Relaxed crystal structures

BaZrO3 (Pm-3m), relaxed in r2SCAN0:
{"group": "Pm-3m", "cell": {"a": 4.183}, "sites": [["Ba", "1a", 0, 0, 0], ["Zr", "1b", 0.5, 0.5, 0.5], ["O", "3c", 0, 0.5, 0.5]]}

Ba8Zr7WO24 (Pm-3m), relaxed in r2SCAN0:
{"group": "Pm-3m", "cell": {"a": 8.336}, "sites": [["Ba", "8g", 0.2516, 0.2516, 0.2516], ["Zr", "1a", 0, 0, 0], ["Zr", "3c", 0, 0.5, 0.5], ["Zr", "3d", 0.5, 0, 0], ["W", "1b", 0.5, 0.5, 0.5], ["O", "6e", 0.2504, 0, 0], ["O", "6f", 0.2544, 0.5, 0.5], ["O", "12h", 0.2506, 0.5, 0]]}

Ba8Zr7TaO24 (Pm-3m), relaxed in r2SCAN0:
{"group": "Pm-3m", "cell": {"a": 8.34}, "sites": [["Ba", "8g", 0.2501, 0.2501, 0.2501], ["Zr", "1a", 0, 0, 0], ["Zr", "3c", 0, 0.5, 0.5], ["Zr", "3d", 0.5, 0, 0], ["Ta", "1b", 0.5, 0.5, 0.5], ["O", "6e", 0.25, 0, 0], ["O", "6f", 0.2579, 0.5, 0.5], ["O", "12h", 0.2507, 0.5, 0]]}

Ba8ScZr7O24 (Pm-3m), relaxed in r2SCAN0:
{"group": "Pm-3m", "cell": {"a": 8.364}, "sites": [["Ba", "8g", 0.2483, 0.2483, 0.2483], ["Sc", "1a", 0, 0, 0], ["Zr", "1b", 0.5, 0.5, 0.5], ["Zr", "3c", 0, 0.5, 0.5], ["Zr", "3d", 0.5, 0, 0], ["O", "6e", 0.2518, 0, 0], ["O", "6f", 0.2496, 0.5, 0.5], ["O", "12h", 0.2503, 0.5, 0]]}

Ba8LaZr7O24 (Pm-3m), relaxed in r2SCAN0:
{"group": "Pm-3m", "cell": {"a": 8.462}, "sites": [["Ba", "8g", 0.2533, 0.2533, 0.2533], ["La", "1a", 0, 0, 0], ["Zr", "1b", 0.5, 0.5, 0.5], ["Zr", "3c", 0, 0.5, 0.5], ["Zr", "3d", 0.5, 0, 0], ["O", "6e", 0.2652, 0, 0], ["O", "6f", 0.2512, 0.5, 0.5], ["O", "12h", 0.2519, 0.5, 0]]}

Ba8LaZr6TaO24 (Pm-3m), relaxed in r2SCAN0:
{"group": "Pm-3m", "cell": {"a": 8.453}, "sites": [["Ba", "8g", 0.249, 0.249, 0.249], ["La", "1a", 0, 0, 0], ["Ta", "1b", 0.5, 0.5, 0.5], ["Zr", "3c", 0, 0.5, 0.5], ["Zr", "3d", 0.5, 0, 0], ["O", "6e", 0.2673, 0, 0], ["O", "6f", 0.2619, 0.5, 0.5], ["O", "12h", 0.2544, 0.5, 0]]}

Ba8HfZr7O24 (Pm-3m), relaxed in r2SCAN0:
{"group": "Pm-3m", "cell": {"a": 8.361}, "sites": [["Ba", "8g", 0.2499, 0.2499, 0.2499], ["Hf", "1a", 0, 0, 0], ["Zr", "1b", 0.5, 0.5, 0.5], ["Zr", "3c", 0, 0.5, 0.5], ["Zr", "3d", 0.5, 0, 0], ["O", "6e", 0.2492, 0, 0], ["O", "6f", 0.25, 0.5, 0.5], ["O", "12h", 0.2499, 0.5, 0]]}

Ba8Zr7TiO24 (Pm-3m), relaxed in r2SCAN0:
{"group": "Pm-3m", "cell": {"a": 8.315}, "sites": [["Ba", "8g", 0.253, 0.253, 0.253], ["Zr", "1a", 0, 0, 0], ["Zr", "3c", 0, 0.5, 0.5], ["Zr", "3d", 0.5, 0, 0], ["Ti", "1b", 0.5, 0.5, 0.5], ["O", "6e", 0.2508, 0, 0], ["O", "6f", 0.2592, 0.5, 0.5], ["O", "12h", 0.2511, 0.5, 0]]}

Ba8Zr7TiO24 (P4mm), relaxed in r2SCAN0:
{"group": "P4mm", "cell": {"a": 8.313, "c": 8.322}, "sites": [["Ba", "4d", 0.2529, 0.2529, 0.253], ["Ba", "4d", 0.2525, 0.2525, 0.7473], ["Zr", "1a", 0, 0, -0.0004], ["Zr", "1a", 0, 0, 0.4994], ["Zr", "2c", 0.5, 0, -0.0011], ["Zr", "2c", 0.5, 0, 0.4992], ["Zr", "1b", 0.5, 0.5, 0.0043], ["Ti", "1b", 0.5, 0.5, 0.5054], ["O", "4e", 0.2507, 0, -0.0012], ["O", "1a", 0, 0, 0.2499], ["O", "1a", 0, 0, 0.7484], ["O", "4f", 0.2591, 0.5, 0.498], ["O", "1b", 0.5, 0.5, 0.2534], ["O", "1b", 0.5, 0.5, 0.7354], ["O", "4f", 0.2511, 0.5, -0.0039], ["O", "4e", 0.2511, 0, 0.4987], ["O", "2c", 0.5, 0, 0.2497], ["O", "2c", 0.5, 0, 0.7474]]}

Ba8MnZr7O24 (Pm-3m), relaxed in r2SCAN0:
{"group": "Pm-3m", "cell": {"a": 8.302}, "sites": [["Ba", "8g", 0.2458, 0.2458, 0.2458], ["Mn", "1a", 0, 0, 0], ["Zr", "1b", 0.5, 0.5, 0.5], ["Zr", "3c", 0, 0.5, 0.5], ["Zr", "3d", 0.5, 0, 0], ["O", "6e", 0.2372, 0, 0], ["O", "6f", 0.2489, 0.5, 0.5], ["O", "12h", 0.2484, 0.5, 0]]}
